Relaxed crystal structures

LuPtSb (F-43m), relaxed in r2SCAN:
{"group": "F-43m", "cell": {"a": 6.493}, "sites": [["Lu", "4a", 0, 0, 0], ["Pt", "4c", 0.25, 0.25, 0.25], ["Sb", "4b", 0.5, 0.5, 0.5]]}

OsSbAs (Pmn21), relaxed in r2SCAN:
{"group": "Pmn2_1", "cell": {"a": 3.147, "b": 5.695, "c": 6.468}, "sites": [["Os", "2a", 0, 0.271, 0.014], ["As", "2a", 0, 0.4336, 0.3706], ["Sb", "2a", 0, 0.0795, 0.645]]}

WMnSb (F-43m), relaxed in r2SCAN:
{"group": "F-43m", "cell": {"a": 5.871}, "sites": [["W", "4a", 0, 0, 0], ["Mn", "4c", 0.25, 0.25, 0.25], ["Sb", "4b", 0.5, 0.5, 0.5]]}

NbFeSb (F-43m), relaxed in PBE:
{"group": "F-43m", "cell": {"a": 5.958}, "sites": [["Nb", "4a", 0, 0, 0], ["Fe", "4c", 0.25, 0.25, 0.25], ["Sb", "4b", 0.5, 0.5, 0.5]]}
